Relaxed crystal structures

BiGe2Te4 (Cmcm), relaxed in r2SCAN+rVV10:
{"group": "Cmcm", "cell": {"a": 4.198, "b": 13.647, "c": 14.149}, "sites": [["Bi", "4c", 0, 0.0887, 0.25], ["Ge", "8f", 0, 0.3608, 0.0547], ["Te", "4a", 0, 0, 0], ["Te", "4c", 0, 0.4326, 0.25], ["Te", "8f", 0, 0.2699, 0.6224]]}
